Relaxed structures: Ir3Co on amorphous HfSiO4

The learned potential PET-MAD made the oxide and the electrode by melting and quenching. DFT then relaxed the atoms toward forces of 0.1 eV/Å.

A periodic stack of oxide and electrode (Co23Hf19Ir68O76Si19), relaxed in r2SCAN:
205
Lattice="10.5 0 0 0 10.5 0 0 0 27.1935" pbc="T T T"
O 6.54 7.413 0.096
Si 9.402 2.016 0.249
O 6.019 2.656 0.414
O 0.356 1.311 0.594
O 4.907 9.476 0.58
O 1.251 9.255 0.832
Hf 4.89 1.145 1.146
Si 6.255 8.65 1.104
O 10.162 6.588 1.158
Hf 9.603 8.477 1.182
O 7.735 9.398 1.157
O 3.334 6.879 1.284
O 8.434 1.881 1.518
O 5.325 5.17 1.541
O 2.922 1.185 1.944
Hf 6.609 3.798 2.123
O 8.37 4.759 2.096
Si 3.912 5.68 2.198
O 6.153 0.509 2.432
O 2.835 4.466 2.418
Si 9.38 5.945 2.426
Hf 1.322 10.496 2.488
O 4.887 2.653 2.635
O 5.979 8.036 2.589
O 9.908 9.941 2.602
O 8.481 7.338 2.732
Hf 8.041 0.342 3.012
Hf 3.114 2.726 3.286
O 10.38 5.855 3.675
O 4.216 6.179 3.709
Si 7.197 7.874 3.657
O 2.181 9.206 3.653
O 6.438 4.229 4.08
O 7.626 9.292 4.215
O 1.312 1.401 4.269
O 8.739 1.432 4.478
O 6.966 6.755 4.775
O 3.598 2.117 5.144
Si 2.298 8.774 5.231
Si 6.485 5.287 5.271
Si 3.781 6.241 5.255
O 9.949 3.988 5.436
O 2.417 5.405 5.52
Hf 0.535 5.976 5.509
O 3.576 7.823 5.584
O 0.977 7.917 5.624
Si 2.342 1.275 5.67
Hf 10.024 1.988 5.812
O 2.503 10.2 6.013
O 5.042 5.543 6.057
O 7.496 4.803 6.435
O 1.44 2.038 6.768
Si 9.019 4.407 6.777
O 9.9 5.703 7.189
O 9.02 2.898 7.396
Ir 9.496 1.011 8.31
Ir 9.522 9.042 8.4
Ir 5.269 5.004 8.632
Co 5.311 2.441 8.664
Co 5.322 10.473 8.7
Co 1.324 2.166 8.864
Ir 1.165 7.712 9.104
Co 1.17 10.24 9.059
Ir 3.384 1.063 9.736
Ir 3.386 3.702 9.745
Ir 7.234 1.094 9.812
Ir 3.321 6.36 9.826
Ir 3.337 8.955 9.846
Ir 7.203 3.751 9.903
Ir 7.258 8.925 9.928
Ir 7.198 6.331 9.958
Ir 9.45 2.405 10.564
Ir 9.47 5.029 10.594
Ir 9.433 7.608 10.585
Ir 9.394 10.252 10.714
Ir 1.143 3.746 10.945
Ir 5.278 2.403 11.024
Co 5.303 5.024 11.045
Ir 5.295 7.627 11.014
Ir 1.121 1.07 11.111
Ir 5.342 10.241 11.058
Co 1.131 6.317 11.17
Ir 1.097 8.935 11.324
Ir 3.059 5.04 12.187
Ir 7.481 2.305 12.276
Ir 3.057 2.389 12.27
Ir 7.439 5.053 12.316
Ir 3.065 7.63 12.321
Co 7.508 10.189 12.335
Co 7.482 7.655 12.358
Ir 3.11 10.223 12.351
Co 9.657 1.033 12.83
Ir 9.688 3.661 12.833
Ir 9.722 6.413 12.863
Co 9.678 8.959 12.897
Ir 5.309 1.03 13.421
Ir 5.3 3.72 13.359
Ir 5.34 6.404 13.409
Co 5.316 8.967 13.406
Ir 1.384 1.061 13.829
Co 1.465 6.334 13.768
Co 1.42 8.924 13.85
Ir 1.442 3.733 13.852
Ir 7.787 1.022 14.505
Ir 7.77 8.921 14.514
Ir 7.766 3.681 14.57
Ir 7.81 6.368 14.621
Ir 3.452 5.048 14.845
Ir 3.432 2.398 14.919
Ir 3.404 7.662 14.87
Ir 3.411 10.228 14.924
Co 10.006 2.386 15.149
Co 10.076 7.639 15.093
Ir 10.036 10.22 15.135
Ir 10.042 5.035 15.209
Ir 5.841 2.348 15.772
Ir 5.84 5.019 15.78
Ir 5.856 7.638 15.829
Ir 5.842 10.217 15.832
Co 1.718 3.715 16.338
Ir 1.669 6.352 16.312
Co 1.665 8.939 16.341
Ir 1.671 1.087 16.386
Ir 8.435 1.088 16.968
Ir 8.406 3.871 17.022
Co 8.366 6.392 17.027
Ir 8.322 8.863 17.104
Ir 3.76 4.967 17.499
Ir 3.776 7.668 17.48
Ir 3.774 2.369 17.619
Ir 3.774 10.25 17.575
Ir 0.012 5.053 17.846
Ir 10.45 7.636 17.77
Ir 0.021 10.181 17.833
Ir 10.463 2.478 17.897
Co 5.859 6.31 17.911
Ir 6.002 3.707 18.033
Ir 6.056 1.005 18.149
Co 5.932 8.901 18.061
Co 1.973 3.681 18.741
Co 1.979 8.955 18.706
Ir 2.013 6.333 18.86
Ir 1.908 1.106 18.954
Ir 8.008 2.523 19.124
Ir 8.466 0.073 19.381
O 5.563 6.059 19.748
O 5.736 8.698 20.03
Co 10.216 1.865 20.195
Si 5.951 7.266 20.758
Hf 6.103 0.048 20.909
Hf 3.889 5.38 21.015
O 2.039 6.333 20.955
O 4.877 3.682 21.12
O 7.52 7.149 21.14
O 9.277 9.331 21.103
O 4.235 0.45 21.179
O 10.069 6.853 21.316
Si 8.866 7.833 21.604
O 4.88 6.869 21.916
O 6.684 1.773 21.979
Si 0.802 6.05 21.964
O 1.851 10.202 22.021
O 0.381 4.507 22.122
O 0.077 1.892 22.153
Si 3.129 0.662 22.311
Si 5.876 3.213 22.273
O 2.696 2.203 22.43
Hf 8.598 2.67 22.367
O 7.236 4.121 22.392
O 6.625 9.396 22.504
Hf 10.46 10.393 22.453
O 2.972 4.903 22.909
O 8.794 8.077 23.277
Hf 1.39 3.292 23.378
O 1.118 6.75 23.424
O 8.771 0.801 23.452
O 5.114 3.072 23.673
O 3.771 0.287 23.791
Si 7.248 8.638 23.758
O 9.346 3.464 24.146
O 6.569 7.29 24.257
O 0.311 9.573 24.298
Hf 2.823 5.773 24.708
Si 8.055 0.657 24.905
Hf 10.409 7.494 24.919
O 1.627 1.458 24.951
O 7.501 9.638 25.015
O 6.971 1.762 25.107
O 1.669 4.307 25.087
Si 3.128 0.803 25.168
Si 8.847 4.334 25.439
O 9.404 5.857 25.357
Hf 5.565 3.077 25.581
O 7.188 4.551 25.634
O 4.511 4.864 25.608
O 4.161 7.338 25.655
Hf 5.949 6.33 25.805
O 1.637 7.228 25.914
O 9.174 0.925 26.113
O 4.145 1.622 26.141
O 2.67 10.019 26.086
Hf 0.626 10.425 26.185
O 9.821 8.769 26.427
O 9.345 3.479 26.76
Hf 3.068 8.186 27.059

A periodic stack of oxide and electrode (Co23Hf19Ir68O76Si19), relaxed in r2SCAN:
205
Lattice="10.5 0 0 0 10.5 0 0 0 27.0861" pbc="T T T"
Hf 9.929 4.26 0.089
O 1.846 7.14 0.311
O 2.525 10.039 0.281
O 5.186 0.408 0.446
O 8.831 0.556 0.407
O 1.347 3.882 0.383
O 3.759 4.886 0.418
O 7.593 8.416 0.9
O 3.421 2.222 1.003
Hf 5.78 9.032 1.019
Si 2.786 3.77 1.06
Hf 1.23 8.929 1.18
Hf 8.661 6.914 1.494
Si 9.589 1.079 1.731
O 9.767 2.677 1.655
O 5.888 3.439 1.735
O 0.451 0.256 2.042
O 6.994 5.908 1.954
Hf 5.12 1.726 2.14
O 9.614 5.082 2.06
O 4.742 8.229 2.512
O 6.385 0.077 2.569
O 10.132 8.012 2.552
O 2.679 4.025 2.656
Si 6.421 4.625 2.732
O 8.756 0.951 3.131
O 2.477 9.487 3.061
Hf 9.523 3.734 3.532
O 7.596 3.846 3.526
Si 3.742 8.594 3.677
Si 7.545 10.477 3.696
O 5.241 5.087 3.769
O 8.043 8.934 3.803
Hf 1.289 0.298 4.1
O 4.792 1.814 4.062
O 1.151 2.338 4.064
Si 2.018 3.757 4.087
Si 9.566 8.398 4.069
O 0.76 4.76 4.336
O 3.007 7.387 4.468
O 10.394 9.613 4.707
O 4.498 9.441 4.838
O 9.521 7.067 4.944
O 7.161 0.598 5.106
O 3.216 3.928 5.162
Si 4.678 4.699 5.235
O 9.095 4.135 5.597
O 2.304 0.03 5.726
Hf 5.754 1.689 5.879
O 5.787 3.753 5.948
Hf 10.334 5.683 6.069
Si 3.095 6.991 6.056
O 4.397 6.017 6.158
Si 3.689 9.863 6.2
O 1.712 6.334 6.452
O 4.577 0.471 6.921
Co 7.604 3.931 7.002
O 3.399 8.395 6.96
Ir 7.388 1.786 8.219
Ir 9.43 3.38 8.405
Ir 1.385 2.37 8.487
Ir 9.555 6.223 8.484
Ir 9.823 8.771 8.604
Ir 9.696 0.825 8.722
Ir 3.357 3.977 8.905
Ir 5.795 3.595 8.952
Co 3.162 8.358 9.095
Ir 0.997 4.764 9.302
Co 1.065 7.261 9.308
Ir 7.547 7.563 9.295
Co 7.506 10.053 9.296
Co 7.675 5.002 9.438
Ir 5.369 6.185 9.387
Ir 1.367 9.998 9.617
Ir 5.51 1.036 9.729
Ir 5.385 8.895 9.751
Co 2.983 6.115 10.197
Ir 3.022 1.783 10.381
Co 0.59 1.687 10.619
Co 9.033 8.837 10.839
Ir 9.494 3.714 10.916
Ir 8.735 0.852 11.068
Ir 6.933 3.042 11.129
Ir 8.889 6.31 11.239
Ir 4.248 4.134 11.324
Co 0.848 6.052 11.329
Ir 2.025 8.191 11.352
Ir 3.786 10.029 11.619
Ir 1.635 3.728 11.712
Ir 6.404 5.57 11.73
Ir 4.516 7.377 11.679
Co 7.025 7.922 11.676
Ir 6.421 10.288 11.786
Ir 0.362 10.147 12.059
Ir 4.888 1.809 12.274
Co 10.344 7.777 12.624
Co 2.266 1.166 12.872
Ir 10.292 2.198 12.893
Co 8.08 4.236 13.008
Ir 2.781 5.812 13.029
Ir 8.496 9.519 13.118
Ir 7.638 1.73 13.336
Ir 10.379 5.044 13.296
Co 5.747 3.921 13.451
Ir 3.253 3.283 13.73
Ir 8.094 6.797 13.679
Ir 3.369 8.419 13.744
Co 6.315 8.493 13.819
Co 4.891 10.355 13.828
Ir 5.256 6.296 14.02
Co 1.173 9.814 14.311
Ir 1.199 7.24 14.61
Ir 9.536 0.578 14.901
Ir 5.371 1.989 14.922
Ir 1.215 2.174 15.024
Co 9.695 8.503 15.028
Ir 9.147 3.25 15.055
Ir 6.961 10.483 15.232
Ir 1.62 4.724 15.295
Ir 7.166 4.906 15.336
Ir 3.114 0.541 15.364
Co 3.361 6.615 15.588
Ir 4.512 4.281 15.71
Ir 9.647 5.944 15.653
Ir 4.936 8.839 15.903
Ir 7.495 7.976 16.052
Co 2.427 8.769 16.142
Ir 7.316 2.227 16.769
Ir 5.566 6.396 16.843
Ir 0.58 10.159 16.793
Ir 9.961 1.965 17.182
Ir 1.398 6.51 17.232
Ir 4.489 2.221 17.349
Ir 8.484 10.185 17.259
Co 6.035 0.282 17.534
Ir 1.998 1.72 17.526
Ir 8.801 4.28 17.451
Ir 9.744 7.936 17.507
Ir 0.959 4.04 17.729
Ir 3.686 10.226 17.776
Ir 6.141 4.154 17.949
Ir 3.497 4.793 17.943
Ir 3.597 7.639 18.035
Ir 7.768 6.522 18.317
Ir 6.085 8.507 18.261
Co 1.493 8.667 18.415
Co 10.1 5.883 18.809
Ir 5.292 6.164 19.377
O 0.9 8.653 20.192
O 0.435 0.854 20.257
O 0.088 3.496 20.803
O 10.166 6.108 20.792
O 8.079 4.319 20.92
O 5.109 2.54 21.019
Si 0.389 9.959 21.041
O 2.387 2.303 21.212
Si 0.78 2.123 21.255
Si 9.572 4.656 21.335
Hf 6.163 4.174 21.375
O 4.798 5.673 21.58
O 9.453 9.339 21.567
Si 3.849 1.967 21.84
Hf 0.781 7.485 21.953
O 3.897 0.367 22.109
O 2.807 7.83 22.114
O 1.301 9.702 22.386
O 0.104 1.514 22.613
O 1.601 5.74 22.8
O 9.7 4.75 22.963
Hf 3.648 6.321 23.054
O 3.923 2.788 23.245
O 6.577 4.159 23.319
Hf 3.228 9.535 23.334
O 7.074 10.376 23.304
Hf 8.716 9.22 23.375
O 7.545 7.619 23.61
O 1.344 3.343 23.704
Si 0.634 4.749 23.721
O 4.836 7.937 23.749
O 10.328 7.82 23.755
Hf 0.831 1.552 24.449
Si 6.259 7.698 24.582
Si 6.371 0.047 24.737
O 2.197 0.07 24.715
O 4.756 0.199 24.75
Si 3.697 3.342 24.733
O 3.59 4.985 24.672
O 9.525 0.05 24.785
O 2.446 7.387 24.842
Hf 6.546 4.328 25.245
O 0.424 5.243 25.242
O 6.024 6.288 25.372
O 7.267 1.177 25.54
O 2.598 2.424 25.529
O 6.598 9.065 25.482
O 5.05 3.054 25.604
Hf 0.499 7.311 25.676
O 9.969 2.23 25.85
Si 8.845 1.014 25.939
O 8.118 4.007 26.3
Hf 3.559 0.806 26.39
Hf 3.505 6.535 26.428
O 0.002 8.87 26.772
O 9.543 6.339 26.915
O 4.627 7.992 26.893

A periodic stack of oxide and electrode (Co23Hf19Ir68O76Si19), relaxed in r2SCAN:
205
Lattice="10.5 0 0 0 10.5 0 0 0 26.7655" pbc="T T T"
O 5.759 9.58 0.142
Hf 1.262 2.42 0.334
O 3.733 5.436 0.317
Hf 10.438 6.17 0.549
O 9.891 2.002 0.679
O 1.425 7.509 0.757
Si 2.276 8.888 0.789
O 8.296 9.631 0.912
O 5.769 7.168 1.354
O 9.078 7.046 1.54
Si 5.315 8.731 1.457
O 3.7 8.731 1.604
O 1.436 10.075 1.567
O 0.39 4.733 1.919
O 2.387 2.303 1.978
Hf 4.67 5.69 1.951
O 7.715 2.726 2.058
O 4.856 3.449 2.301
Hf 8.404 8.568 2.641
O 6.242 9.251 2.691
Si 3.71 2.268 2.824
Si 6.433 3.333 2.835
O 4.645 0.983 2.919
O 6.578 4.972 3.04
Si 0.819 10.137 3.102
O 3.412 6.256 3.292
O 10.204 9.001 3.277
O 0.093 1.057 3.422
Si 0.13 4.91 3.487
O 9.043 4.784 3.833
Hf 8.874 1.829 3.896
O 7.945 0.125 3.955
O 0.833 6.263 4.033
O 7.755 7.181 4.033
O 2.077 9.953 4.118
Hf 5.896 0.147 4.222
O 6.537 2.488 4.203
Si 7.676 5.62 4.199
O 3.313 2.695 4.347
O 0.77 3.636 4.294
Si 2.379 6.37 4.541
O 4.609 9.261 4.739
Si 2.156 3.546 5.136
Si 3.069 9.235 5.179
O 2.652 5.05 5.441
O 2.577 7.704 5.406
O 7.117 4.967 5.573
O 8.709 2.404 5.772
O 5.749 1.009 6.197
Hf 6.73 3.037 6.332
O 2.034 2.664 6.475
O 4.744 3.356 6.606
O 3.039 10.101 6.561
Hf 3.781 1.554 6.828
Ir 7.902 5.399 7.641
Ir 9.48 3.316 7.653
Co 1.667 3.646 8.096
Ir 8.711 7.839 8.085
Ir 0.088 5.698 8.155
Co 3.84 9.393 8.255
Co 5.998 1.07 8.475
Co 4.659 3.441 8.518
Ir 6.133 7.924 8.536
Ir 2.271 7.497 8.618
Ir 7.113 3.228 8.999
Ir 10.169 9.973 8.966
Ir 7.641 9.912 9.102
Ir 1.025 1.54 9.233
Ir 3.139 5.259 9.158
Ir 5.749 5.468 9.307
Ir 3.641 1.301 9.42
Co 9.001 1.662 9.485
Ir 0.007 7.619 9.848
Ir 0.014 3.876 9.902
Ir 2.065 9.783 9.883
Ir 8.366 6.06 10.007
Co 4.368 7.38 10.172
Ir 5.214 9.807 10.182
Ir 6.887 1.368 10.8
Co 4.954 2.879 10.759
Ir 2.39 3.211 10.822
Ir 6.822 7.918 11.057
Ir 2.112 6.79 11.158
Ir 9.08 10.279 11.26
Ir 8.404 3.655 11.439
Ir 4.193 5.097 11.545
Ir 0.09 1.894 11.629
Co 6.633 5.516 11.681
Ir 10.247 5.634 11.8
Co 9.158 7.853 11.883
Ir 3.47 9.012 11.983
Ir 0.833 8.925 12.144
Co 4.789 0.762 12.282
Ir 2.232 0.751 12.368
Co 6.314 2.789 12.785
Ir 5.123 7.209 12.824
Ir 6.883 9.929 12.761
Ir 1.985 4.863 13.01
Ir 8.446 1.585 13.111
Ir 3.838 2.969 13.069
Ir 10.243 3.645 13.508
Ir 8.233 5.291 13.5
Co 7.488 7.601 13.527
Ir 2.538 7.243 13.701
Ir 9.272 9.572 13.796
Ir 5.554 4.845 13.878
Ir 10.068 7.123 14.04
Ir 0.367 1.163 14.254
Ir 4.682 9.422 14.289
Ir 1.794 9.525 14.58
Ir 6.008 1.156 14.66
Ir 3.303 1.111 14.761
Ir 7.532 3.276 15.007
Ir 1.88 3.33 15.092
Co 3.45 5.477 15.099
Ir 5.661 7.059 15.27
Ir 7.144 9.322 15.358
Co 4.493 3.183 15.485
Co 0.168 5.214 15.471
Co 8.451 0.908 15.562
Ir 8.239 6.287 15.869
Ir 9.976 2.872 16.002
Ir 1.267 7.379 16.111
Co 3.528 8.256 16.124
Ir 10.244 9.784 16.234
Co 6.114 4.86 16.374
Ir 4.728 0.161 16.815
Ir 6.335 2.286 17.117
Ir 2.106 4.973 17.133
Ir 2.198 10.064 17.149
Ir 2.767 2.067 17.165
Ir 4.342 6.288 17.368
Ir 8.402 8.334 17.449
Co 7.191 0.075 17.488
Co 0.506 1.285 17.524
Ir 8.368 4.267 17.475
Ir 5.791 8.414 17.456
Ir 10.269 6.164 17.768
Co 8.699 1.881 17.851
Ir 4.383 3.819 17.898
Ir 6.924 6.282 18.215
Co 0.424 8.508 18.153
Ir 0.207 3.598 18.331
Co 9.364 10.269 18.478
Ir 6.504 3.898 19.144
O 0.637 8.11 20.049
O 0.861 4.569 20.12
Si 0.556 6.313 20.112
O 6.211 9.856 20.498
O 3.46 0.075 20.617
O 8.896 9.522 20.576
O 9.608 6.217 20.871
O 0.81 0.009 21.066
O 2.195 2.351 21.097
O 6.4 4.343 21.071
Si 10.439 9.146 21.118
O 4.354 8.151 21.184
Si 7.454 9.061 21.197
Si 4.712 9.717 21.182
Si 2.202 0.786 21.356
O 7.186 7.469 21.405
Hf 7.949 5.567 21.505
O 1.655 6.417 21.557
O 3.568 4.821 21.829
Hf 1.669 4.149 21.895
O 8.738 3.878 22.481
Hf 3.723 6.883 22.539
O 10.266 8.457 22.558
O 8.367 1.131 22.728
Hf 5.177 4.031 22.665
O 4.899 10.287 22.705
O 7.322 9.375 22.819
O 0.26 2.285 22.944
O 6.019 2.306 22.856
O 2.34 0.664 23.075
Si 9.132 2.439 23.109
O 5.555 5.979 23.077
O 0.403 5.074 23.291
O 2.418 8.448 23.254
Hf 0.868 7.101 23.531
Hf 6.603 0.671 23.643
O 8.091 6.115 23.555
Hf 6.736 7.642 23.744
O 2.422 3.24 23.771
Si 1.551 1.883 23.895
O 4.817 8.14 24.131
O 2.67 6.121 24.187
Hf 3.563 9.713 24.346
Hf 9.335 4.924 24.538
O 8.916 2.84 24.704
O 4.814 3.817 24.716
O 4.81 0.988 24.946
O 10.317 6.625 25.243
O 1.228 1.381 25.355
O 7.464 8.422 25.37
O 7.537 0.572 25.544
Hf 2.965 4.623 25.472
Si 4.84 2.446 25.708
O 2.668 9.378 26.054
O 1.122 4.234 26.197
O 3.386 2.701 26.379
Si 7.337 9.68 26.407
O 8.811 4.634 26.498
O 6.173 2.672 26.577
Hf 8.229 2.675 26.688

A periodic stack of oxide and electrode (Co23Hf19Ir68O76Si19), relaxed in r2SCAN:
205
Lattice="10.5 0 0 0 10.5 0 0 0 26.8256" pbc="T T T"
O 9.061 2.617 0.027
O 3.489 3.558 0.12
Si 10.493 1.947 0.32
O 9.593 7.112 0.489
O 10.208 0.314 0.58
O 6.369 3.014 0.599
O 2.947 10.451 0.611
Hf 4.713 1.92 0.685
O 1.422 5.067 0.925
Si 7.901 3.259 0.983
O 8.207 4.814 1.145
Hf 0.725 6.844 1.444
O 6.306 7.618 1.518
O 0.612 2.409 1.75
O 8.912 9.128 1.836
O 5.903 0.746 1.913
O 1.119 9.025 1.939
O 3.645 5.54 2.035
Hf 8.104 6.577 2.02
Si 2.706 9.673 2.014
Si 10.232 9.992 2.055
Hf 2.331 3.649 2.205
O 3.753 8.49 2.228
O 3.588 2.212 2.253
O 8.155 2.329 2.425
Si 6.789 1.475 3.03
O 9.869 6.52 2.983
O 2.659 0.102 3.329
O 10.324 0.393 3.357
Hf 5.396 8.269 3.38
O 0.706 4.054 3.512
O 7.23 5.475 3.489
Si 3.373 5.833 3.636
O 1.866 6.531 3.694
Hf 10.063 2.442 3.799
O 7.463 8.018 3.778
O 6.066 2.587 3.93
O 7.41 0.332 3.992
O 3.137 4.288 4.116
O 4.542 6.746 4.258
O 4.826 9.761 4.548
Hf 0.225 5.678 4.642
Si 3.514 0.181 4.718
O 9.133 4.127 4.745
Si 7.798 5.077 4.917
Si 8.466 8.13 5.044
O 10.015 8.626 4.975
O 0.996 1.868 5.112
O 3.801 1.674 5.307
O 8.64 6.499 5.5
Si 7.68 0.326 5.605
O 9.169 1.015 5.666
Hf 0.366 10.362 5.729
Hf 5.616 2.832 5.827
O 2.414 10.012 5.755
O 6.81 4.432 5.968
O 7.75 9.232 6.036
Hf 2.354 3.105 6.108
O 1.09 4.682 6.151
O 6.615 1.197 6.409
O 4.105 4.059 6.451
Co 0.211 5.224 7.717
Ir 2.095 7.054 7.893
Ir 2.417 10.298 7.866
Co 9.154 7.287 8.062
Co 4.14 4.129 8.249
Co 0.373 1 8.287
Ir 2.458 2.217 8.72
Ir 6.83 6.828 8.717
Ir 0.343 9.049 8.663
Ir 5.48 2.26 8.96
Ir 10.432 3.129 9.065
Ir 2.114 4.832 9.221
Ir 4.32 6.504 9.218
Ir 8.728 5.08 9.316
Co 7.837 2.713 9.588
Ir 6.177 4.59 9.565
Ir 0.302 6.668 9.651
Ir 2.944 8.586 9.692
Co 5.556 8.694 9.676
Ir 8.07 8.646 9.849
Ir 4.16 0.32 9.958
Ir 6.862 0.39 9.979
Ir 9.474 0.335 10.112
Co 1.609 0.197 10.244
Ir 3.745 3.141 10.769
Co 2.419 6.486 11.064
Co 1.417 2.451 11.213
Ir 0.322 4.689 11.222
Co 6.675 6.816 11.246
Co 8.999 6.544 11.317
Ir 10.279 8.644 11.316
Ir 9.428 2.592 11.436
Co 7.649 4.368 11.52
Co 4.451 7.834 11.492
Ir 4.683 5.356 11.625
Ir 6.077 2.301 11.764
Ir 5.565 10 12.076
Ir 2.205 8.802 12.168
Ir 3.147 0.729 12.271
Ir 8.003 0.634 12.373
Ir 0.123 0.513 12.498
Ir 7.927 8.556 12.555
Ir 2.434 4.53 12.706
Ir 0.668 6.601 12.937
Co 4.222 2.927 13.298
Co 5.98 4.474 13.339
Ir 8.027 5.832 13.476
Ir 3.293 6.829 13.46
Ir 7.936 3.007 13.578
Ir 5.798 7.606 13.618
Ir 1.616 2.292 13.652
Ir 10.307 4.235 13.749
Ir 10.085 8.688 13.978
Co 3.967 9.349 14.017
Ir 6.021 1.119 14.143
Ir 1.659 10.219 14.432
Ir 8.225 10.235 14.808
Ir 9.931 1.777 14.896
Ir 3.583 1.351 15.007
Ir 3.619 4.743 15.106
Ir 9.923 6.321 15.213
Co 7.86 7.783 15.178
Co 5.588 3.239 15.381
Ir 6.22 5.704 15.395
Ir 1.632 7.725 15.396
Co 8.854 3.996 15.749
Ir 5.899 9.372 15.681
Ir 4.236 7.353 15.768
Ir 1.247 3.624 15.881
Ir 7.583 1.925 16.133
Ir 10.487 9.542 16.417
Ir 3.417 9.767 16.606
Co 5.279 1.078 16.716
Ir 1.612 1.13 16.842
Ir 3.571 2.978 17.099
Ir 7.989 9.651 17.309
Ir 9.002 7.338 17.373
Ir 7.574 5.154 17.509
Ir 10.284 5.163 17.5
Ir 2.356 5.442 17.467
Ir 6.416 7.521 17.479
Ir 4.92 5.406 17.596
Co 0.987 7.495 17.735
Ir 6.021 3.128 17.85
Ir 9.091 2.965 17.965
Ir 3.424 7.723 18.149
Co 5.443 9.615 18.07
Co 1.618 9.679 18.247
Ir 9.916 0.595 18.294
Ir 1.212 3.165 18.376
Ir 7.269 1.152 18.613
O 10.328 7.914 20.038
O 4.717 2.751 20.474
O 8.079 9.37 20.629
O 6.728 1.032 20.675
O 1.73 2.846 20.784
Si 9.546 8.973 21.048
O 0.05 5.406 21.302
Si 6.017 2.379 21.352
Si 0.268 6.965 21.352
O 5.654 9.165 21.523
Si 6.957 10.123 21.514
O 2.911 0.088 21.574
Hf 3.331 1.972 21.712
O 10.483 10.061 21.749
O 7.066 3.511 21.752
O 1.595 7.66 21.906
Hf 1.08 3.978 22.217
O 9.462 7.694 22.206
O 2.742 5.083 22.288
Hf 1.677 9.544 22.624
O 5.241 1.767 22.683
O 4.299 7.237 22.807
O 7.434 0.032 22.976
Si 5.459 8.365 22.955
Si 3.789 5.768 23.281
O 6.872 7.721 23.36
O 0.108 2.682 23.461
O 2.541 2.717 23.487
Hf 6.893 4.19 23.622
O 5.043 4.862 23.667
O 4.906 9.562 23.956
O 1.738 0.407 24.23
O 8.314 5.355 24.169
Hf 8.699 7.269 24.158
Si 1.292 1.98 24.319
O 0.296 6.6 24.375
O 2.267 8.52 24.402
Hf 6.315 0.812 24.467
O 6.998 2.615 24.678
O 2.897 5.972 24.713
Si 1.662 7.113 24.971
O 9.54 8.915 24.99
Hf 3.516 9.809 25.549
O 4.56 1.029 25.629
O 1.014 2.194 25.918
O 7.28 0.067 26.01
O 7.331 7.699 26.023
O 4.74 8.557 26.391
O 5.26 6.026 26.485
O 1.96 7.265 26.585
Hf 8.569 9.269 26.585
Si 5.875 7.482 26.746
Hf 3.394 5.466 26.814
